Relaxed structures: F-43m ZnTe(111)A on Fm-3m Li2O(111)

4 cells of ZnTe(111)A on 7 of Li2O(111), with [1-10] along [2-31]; the film is strained by −0.8% and −0.8% in the plane and +0.5% along its normal. The learned potential PET-MAD placed the film on the substrate, for up to three pairs of terminations. DFT then relaxed up to 6 Å on each side of the interface, with the rest of the substrate held and the rest of the film rigid, and the same atoms of each slab alone.

The interface (98 Li, 49 O, 28 Te and 28 Zn atoms), relaxed in r2SCAN+rVV10:
203
Lattice="-1.6139 8.3859 0 -6.4555 -5.5906 0 0 0 56" pbc="T T F"
Li -6.454 -3.729 7.047
Li -4.84 -0.934 7.047
Li -1.612 -0.934 7.047
Li -6.454 1.861 7.047
Li -3.226 1.861 7.047
Li -4.84 4.656 7.047
Li -1.612 4.656 7.047
O -4.839 -2.797 7.674
O -6.453 -0.001 7.674
O -3.225 -0.001 7.674
O -8.067 2.794 7.674
O -4.839 2.794 7.674
O -1.611 2.794 7.674
O -3.225 5.589 7.674
Li -6.451 -1.863 8.333
Li -3.223 -1.863 8.333
Li -4.837 0.932 8.333
Li -1.61 0.932 8.333
Li -6.451 3.727 8.333
Li -3.223 3.727 8.333
Li -1.61 6.522 8.333
Li -4.841 -2.798 9.645
Li -6.455 -0.002 9.645
Li -3.227 -0.002 9.645
Li -4.841 2.793 9.645
Li -1.613 2.793 9.645
Li -3.227 5.588 9.645
Li -1.613 8.383 9.645
O -6.451 -1.864 10.302
O -3.223 -1.864 10.302
O -4.837 0.931 10.302
O -1.609 0.931 10.302
O -6.451 3.726 10.302
O -3.223 3.726 10.302
O -1.609 6.522 10.302
Li -6.454 -3.729 10.948
Li -4.84 -0.934 10.948
Li -1.613 -0.934 10.948
Li -6.454 1.862 10.948
Li -3.227 1.862 10.948
Li -4.84 4.657 10.948
Li -1.613 4.657 10.948
Li -6.455 -1.863 12.254
Li -3.228 -1.863 12.254
Li -4.842 0.932 12.254
Li -1.614 0.932 12.254
Li -6.455 3.727 12.254
Li -3.228 3.727 12.254
Li -1.614 6.522 12.254
O -6.455 -3.727 12.913
O -4.842 -0.932 12.913
O -1.614 -0.932 12.913
O -6.455 1.863 12.913
O -3.228 1.863 12.913
O -4.842 4.659 12.913
O -1.614 4.659 12.913
Li -4.842 -2.795 13.572
Li -6.455 0 13.572
Li -3.228 0 13.572
Li 0 0 13.572
Li -4.842 2.795 13.572
Li -1.614 2.795 13.572
Li -3.228 5.591 13.572
Li -6.455 -3.727 14.889
Li -4.842 -0.932 14.889
Li -1.614 -0.932 14.889
Li -6.455 1.863 14.889
Li -3.228 1.863 14.889
Li -4.842 4.659 14.889
Li -1.614 4.659 14.889
O -4.842 -2.795 15.548
O -6.455 0 15.548
O -3.228 0 15.548
O 0 0 15.548
O -4.842 2.795 15.548
O -1.614 2.795 15.548
O -3.228 5.591 15.548
Li -6.455 -1.863 16.207
Li -3.228 -1.863 16.207
Li -4.842 0.932 16.207
Li -1.614 0.932 16.207
Li -6.455 3.727 16.207
Li -3.228 3.727 16.207
Li -1.614 6.522 16.207
Li -4.842 -2.795 17.525
Li -6.455 0 17.525
Li -3.228 0 17.525
Li 0 0 17.525
Li -4.842 2.795 17.525
Li -1.614 2.795 17.525
Li -3.228 5.591 17.525
O -6.455 -1.863 18.184
O -3.228 -1.863 18.184
O -4.842 0.932 18.184
O -1.614 0.932 18.184
O -6.455 3.727 18.184
O -3.228 3.727 18.184
O -1.614 6.522 18.184
Li -6.455 -3.727 18.842
Li -4.842 -0.932 18.842
Li -1.614 -0.932 18.842
Li -6.455 1.863 18.842
Li -3.228 1.863 18.842
Li -4.842 4.659 18.842
Li -1.614 4.659 18.842
Li -4.843 0.937 20.147
Li -1.612 6.527 20.143
Li -6.458 -1.87 20.151
Li -3.239 -1.866 20.15
Li -1.61 0.933 20.161
Li -6.449 3.732 20.153
Li -3.226 3.721 20.155
O -6.435 -3.716 20.821
O -4.848 -0.96 20.807
O -1.609 -0.947 20.811
O -6.446 1.866 20.757
O -3.225 1.859 20.768
O -1.648 4.67 20.804
O -4.845 4.69 20.869
Li -6.47 -0.013 21.433
Li -3.239 -0.028 21.436
Li -8.03 2.798 21.446
Li -3.243 5.605 21.441
Li -4.852 -2.793 21.477
Li -4.837 2.809 21.459
Li -1.61 2.802 21.461
Li -6.418 1.829 22.709
Li -3.215 1.794 22.706
Li -4.868 -0.872 22.815
Li -1.562 -0.8 22.784
Li -1.646 4.673 22.791
Li -6.532 -3.774 22.855
Li -4.838 4.632 22.939
O -6.471 0.004 23.328
O -3.218 0.007 23.348
O -8.031 2.773 23.363
O -4.865 2.767 23.364
O -1.63 2.784 23.369
O -3.203 5.516 23.744
O -4.84 -2.738 23.758
Li -6.644 -1.767 24.11
Li -3.14 -1.694 24.111
Li -3.229 3.483 24.064
Li -6.49 3.578 24.143
Li -1.477 6.598 24.138
Li -4.807 0.944 24.169
Li -1.704 0.967 24.318
Zn -4.874 -2.552 25.794
Zn -3.103 5.276 25.836
Te -6.961 -0.295 26.639
Te -6.346 -4.433 26.718
Zn -6.118 2.165 26.681
Te -3.626 2.737 26.667
Te -2.932 -1.181 26.764
Zn -6.173 -4.318 29.346
Zn -7.007 -0.146 29.3
Zn -3.721 2.705 29.301
Zn -2.983 -1.527 29.355
Te -4.584 0.379 30.212
Te -1.323 3.135 30.242
Te -5.368 4.532 30.226
Te -2.154 7.319 30.222
Zn -4.571 0.347 32.857
Zn -1.344 3.142 32.857
Zn -5.378 4.54 32.857
Zn -2.151 7.335 32.857
Te -5.379 -1.983 33.754
Te -2.152 0.812 33.754
Te -6.186 2.21 33.754
Te -2.959 5.005 33.754
Zn -5.378 -1.983 36.388
Zn -2.151 0.813 36.388
Zn -6.185 2.21 36.388
Zn -2.958 5.006 36.388
Te -6.186 -4.312 37.285
Te -2.959 -1.517 37.285
Te -6.993 -0.119 37.285
Te -3.766 2.676 37.285
Zn -6.185 -4.312 39.919
Zn -2.958 -1.517 39.919
Zn -6.992 -0.119 39.919
Zn -3.765 2.676 39.919
Te -4.573 0.346 40.816
Te -1.345 3.142 40.816
Te -5.379 4.539 40.816
Te -2.152 7.335 40.816
Zn -4.571 0.347 43.45
Zn -1.344 3.142 43.45
Zn -5.378 4.54 43.45
Zn -2.151 7.335 43.45
Te -2.151 0.814 44.094
Te -5.383 -1.979 44.41
Te -6.189 2.207 44.41
Te -2.953 5.007 44.407
Zn -2.136 0.831 46.578
Zn -5.49 -1.847 47.095
Zn -6.242 2.062 47.097
Zn -2.793 5.05 47.094
Te -6.246 -4.314 47.92
Te -2.941 -1.448 47.909
Te -3.726 2.642 47.904
Te -6.995 -0.11 48.258
Zn -2.159 0.822 49.014

The strained slab of F-43m ZnTe(111)A alone (28 Te and 28 Zn atoms), relaxed in r2SCAN+rVV10:
56
Lattice="-1.6139 8.3859 0 -6.4555 -5.5906 0 0 0 35.84" pbc="T T F"
Te -6.42 -4.361 6.746
Zn -5.252 -2.119 6.725
Te -2.872 -1.255 6.747
Zn -6.137 2.364 6.726
Te -3.619 2.497 6.745
Zn -3.15 4.981 6.726
Te -6.999 -0.127 6.798
Zn -6.195 -4.311 9.389
Zn -2.952 -1.498 9.389
Zn -3.758 2.671 9.389
Zn -6.992 -0.119 9.475
Te -4.564 0.355 10.342
Te -1.346 3.139 10.342
Te -5.376 4.549 10.309
Te -2.152 7.346 10.342
Zn -4.567 0.351 12.964
Zn -1.339 3.146 12.964
Zn -5.374 4.544 12.964
Zn -2.146 7.339 12.964
Te -5.375 -1.979 13.861
Te -2.147 0.817 13.861
Te -6.182 2.214 13.861
Te -2.954 5.01 13.861
Zn -5.374 -1.978 16.495
Zn -2.146 0.817 16.495
Zn -6.181 2.215 16.495
Zn -2.953 5.01 16.495
Te -6.182 -4.308 17.392
Te -2.954 -1.513 17.392
Te -6.989 -0.115 17.392
Te -3.761 2.68 17.392
Zn -6.181 -4.308 20.026
Zn -2.953 -1.513 20.026
Zn -6.988 -0.115 20.026
Zn -3.76 2.68 20.026
Te -4.568 0.351 20.923
Te -1.341 3.146 20.923
Te -5.375 4.544 20.923
Te -2.147 7.339 20.923
Zn -4.567 0.351 23.557
Zn -1.339 3.146 23.557
Zn -5.374 4.544 23.557
Zn -2.146 7.339 23.557
Te -2.147 0.818 24.201
Te -5.379 -1.974 24.517
Te -6.184 2.211 24.517
Te -2.949 5.011 24.515
Zn -2.131 0.835 26.685
Zn -5.485 -1.842 27.202
Zn -6.237 2.066 27.204
Zn -2.789 5.055 27.201
Te -6.241 -4.309 28.027
Te -2.937 -1.444 28.016
Te -3.722 2.647 28.011
Te -6.991 -0.105 28.365
Zn -2.155 0.826 29.121

The interface (98 Li, 49 O, 28 Te and 28 Zn atoms), relaxed in r2SCAN+rVV10:
203
Lattice="-1.6139 8.3859 0 -6.4555 -5.5906 0 0 0 57.6" pbc="T T F"
Li -6.454 -3.729 6.813
Li -4.84 -0.934 6.813
Li -1.612 -0.934 6.813
Li -6.454 1.861 6.813
Li -3.226 1.861 6.813
Li -4.84 4.656 6.813
Li -1.612 4.656 6.813
O -4.839 -2.797 7.44
O -6.453 -0.001 7.44
O -3.225 -0.001 7.44
O -8.067 2.794 7.44
O -4.839 2.794 7.44
O -1.611 2.794 7.44
O -3.225 5.589 7.44
Li -6.451 -1.863 8.099
Li -3.223 -1.863 8.099
Li -4.837 0.932 8.099
Li -1.61 0.932 8.099
Li -6.451 3.727 8.099
Li -3.223 3.727 8.099
Li -1.61 6.522 8.099
Li -4.841 -2.798 9.411
Li -6.455 -0.002 9.411
Li -3.227 -0.002 9.411
Li -4.841 2.793 9.411
Li -1.613 2.793 9.411
Li -3.227 5.588 9.411
Li -1.613 8.383 9.411
O -6.451 -1.864 10.068
O -3.223 -1.864 10.068
O -4.837 0.931 10.068
O -1.609 0.931 10.068
O -6.451 3.726 10.068
O -3.223 3.726 10.068
O -1.609 6.522 10.068
Li -6.454 -3.729 10.714
Li -4.84 -0.934 10.714
Li -1.613 -0.934 10.714
Li -6.454 1.862 10.714
Li -3.227 1.862 10.714
Li -4.84 4.657 10.714
Li -1.613 4.657 10.714
Li -6.455 -1.863 12.02
Li -3.228 -1.863 12.02
Li -4.842 0.932 12.02
Li -1.614 0.932 12.02
Li -6.455 3.727 12.02
Li -3.228 3.727 12.02
Li -1.614 6.522 12.02
O -6.455 -3.727 12.679
O -4.842 -0.932 12.679
O -1.614 -0.932 12.679
O -6.455 1.863 12.679
O -3.228 1.863 12.679
O -4.842 4.659 12.679
O -1.614 4.659 12.679
Li -4.842 -2.795 13.338
Li -6.455 0 13.338
Li -3.228 0 13.338
Li 0 0 13.338
Li -4.842 2.795 13.338
Li -1.614 2.795 13.338
Li -3.228 5.591 13.338
Li -6.455 -3.727 14.655
Li -4.842 -0.932 14.655
Li -1.614 -0.932 14.655
Li -6.455 1.863 14.655
Li -3.228 1.863 14.655
Li -4.842 4.659 14.655
Li -1.614 4.659 14.655
O -4.842 -2.795 15.314
O -6.455 0 15.314
O -3.228 0 15.314
O 0 0 15.314
O -4.842 2.795 15.314
O -1.614 2.795 15.314
O -3.228 5.591 15.314
Li -6.455 -1.863 15.973
Li -3.228 -1.863 15.973
Li -4.842 0.932 15.973
Li -1.614 0.932 15.973
Li -6.455 3.727 15.973
Li -3.228 3.727 15.973
Li -1.614 6.522 15.973
Li -4.842 -2.795 17.291
Li -6.455 0 17.291
Li -3.228 0 17.291
Li 0 0 17.291
Li -4.842 2.795 17.291
Li -1.614 2.795 17.291
Li -3.228 5.591 17.291
O -6.455 -1.863 17.95
O -3.228 -1.863 17.95
O -4.842 0.932 17.95
O -1.614 0.932 17.95
O -6.455 3.727 17.95
O -3.228 3.727 17.95
O -1.614 6.522 17.95
Li -6.455 -3.727 18.608
Li -4.842 -0.932 18.608
Li -1.614 -0.932 18.608
Li -6.455 1.863 18.608
Li -3.228 1.863 18.608
Li -4.842 4.659 18.608
Li -1.614 4.659 18.608
Li -6.453 -1.865 19.922
Li -3.226 -1.863 19.923
Li -4.837 0.934 19.921
Li -1.613 0.933 19.923
Li -6.454 3.727 19.921
Li -3.227 3.728 19.922
Li -1.614 6.525 19.922
O -6.454 -3.726 20.578
O -4.836 -0.932 20.576
O -1.612 -0.93 20.581
O -6.453 1.868 20.577
O -3.227 1.864 20.582
O -4.839 4.657 20.579
O -1.611 4.66 20.575
Li -6.455 -5.587 21.238
Li -4.836 -2.798 21.235
Li -6.45 0.004 21.223
Li -3.225 0.002 21.24
Li -4.84 2.796 21.239
Li -1.613 2.798 21.236
Li -3.224 5.59 21.237
Li -6.451 -3.722 22.555
Li -4.841 -0.935 22.551
Li -1.61 -0.933 22.559
Li -6.458 1.864 22.555
Li -3.223 1.868 22.563
Li -4.836 4.66 22.559
Li -1.599 4.665 22.556
O -6.454 -5.585 23.221
O -4.833 -2.799 23.213
O -6.441 0.012 23.181
O -3.223 0.001 23.228
O -4.836 2.797 23.232
O -1.611 2.796 23.213
O -3.227 5.593 23.211
Li -3.227 -1.864 23.85
Li -4.836 0.931 23.841
Li -1.606 0.936 23.847
Li -6.454 3.728 23.847
Li -3.214 3.737 23.85
Li -6.437 -1.88 23.87
Li -1.624 6.532 23.868
Te -7.253 -0.573 26.304
Zn -5.705 0.329 28.166
Zn -1.89 3.628 28.183
Zn -1.559 -0.609 29.088
Te -3.211 1.32 29.111
Zn -4.609 -3.608 29.312
Te -7.077 2.382 29.441
Te -3.732 5.28 29.434
Te -6.212 -1.73 29.752
Zn -3.06 1.147 31.93
Zn -7.062 2.514 32.098
Zn -3.842 5.306 32.093
Zn -6.257 -1.68 32.295
Te -3.841 -1.207 33.008
Te -0.613 1.588 33.008
Te -4.648 2.986 33.008
Te -1.42 5.781 33.008
Zn -3.84 -1.207 35.643
Zn -0.612 1.588 35.643
Zn -4.647 2.986 35.643
Zn -1.419 5.781 35.643
Te -4.648 -3.537 36.54
Te -1.42 -0.741 36.54
Te -5.455 0.656 36.54
Te -2.227 3.452 36.54
Zn -4.647 -3.536 39.174
Zn -1.419 -0.741 39.174
Zn -5.454 0.657 39.174
Zn -2.226 3.452 39.174
Te -6.262 -1.673 40.071
Te -3.034 1.122 40.071
Te -7.069 2.52 40.071
Te -3.841 5.315 40.071
Zn -6.261 -1.673 42.705
Zn -3.033 1.122 42.705
Zn -7.068 2.52 42.705
Zn -3.84 5.315 42.705
Te -3.841 -1.207 43.602
Te -0.613 1.588 43.602
Te -4.648 2.986 43.602
Te -1.42 5.781 43.602
Zn -3.827 -1.195 46.234
Zn -0.621 1.581 46.234
Zn -4.65 2.996 46.228
Zn -1.436 5.805 46.234
Te -4.661 -3.516 47.138
Te -1.424 -0.73 47.104
Te -5.464 0.653 47.135
Te -2.217 3.465 47.136
Zn -1.425 -0.719 49.726
Zn -5.279 1.2 49.691
Zn -2.777 3.365 49.695
Zn -5.9 4.442 49.698
Te -3.001 1.097 50.858
Te -7.132 2.524 50.858
Te -3.824 5.391 50.854

The strained slab of F-43m ZnTe(111)A alone (28 Te and 28 Zn atoms), relaxed in r2SCAN+rVV10:
56
Lattice="-1.6139 8.3859 0 -6.4555 -5.5906 0 0 0 38.4" pbc="T T F"
Te -7.186 -0.559 6.893
Zn -5.677 0.322 8.777
Zn -1.814 3.656 8.773
Zn -1.53 -0.594 9.724
Te -3.176 1.34 9.73
Zn -4.568 -3.608 9.936
Te -3.688 5.287 10.046
Te -7.043 2.385 10.065
Te -6.17 -1.726 10.378
Zn -3.034 1.157 12.54
Zn -7.035 2.522 12.716
Zn -3.813 5.311 12.706
Zn -6.232 -1.672 12.919
Te -3.814 -1.2 13.625
Te -0.587 1.596 13.625
Te -4.621 2.993 13.625
Te -1.394 5.789 13.625
Zn -3.813 -1.199 16.259
Zn -0.586 1.596 16.259
Zn -4.62 2.994 16.259
Zn -1.392 5.789 16.259
Te -4.621 -3.529 17.156
Te -1.394 -0.734 17.156
Te -5.428 0.664 17.156
Te -2.2 3.459 17.156
Zn -4.62 -3.529 19.791
Zn -1.392 -0.734 19.791
Zn -5.427 0.664 19.791
Zn -2.199 3.459 19.791
Te -6.235 -1.666 20.687
Te -3.007 1.13 20.687
Te -7.042 2.527 20.687
Te -3.814 5.323 20.687
Zn -6.234 -1.665 23.322
Zn -3.006 1.13 23.322
Zn -7.041 2.528 23.322
Zn -3.813 5.323 23.322
Te -3.814 -1.2 24.219
Te -0.587 1.596 24.219
Te -4.621 2.993 24.219
Te -1.394 5.789 24.219
Zn -4.623 3.003 26.844
Zn -3.8 -1.187 26.851
Zn -0.594 1.588 26.851
Zn -1.41 5.813 26.851
Te -1.398 -0.722 27.721
Te -4.634 -3.509 27.755
Te -5.437 0.66 27.752
Te -2.19 3.472 27.753
Zn -1.398 -0.712 30.342
Zn -5.252 1.208 30.307
Zn -2.75 3.373 30.311
Zn -5.873 4.449 30.315
Te -2.974 1.105 31.474
Te -7.106 2.532 31.475
Te -3.798 5.399 31.471
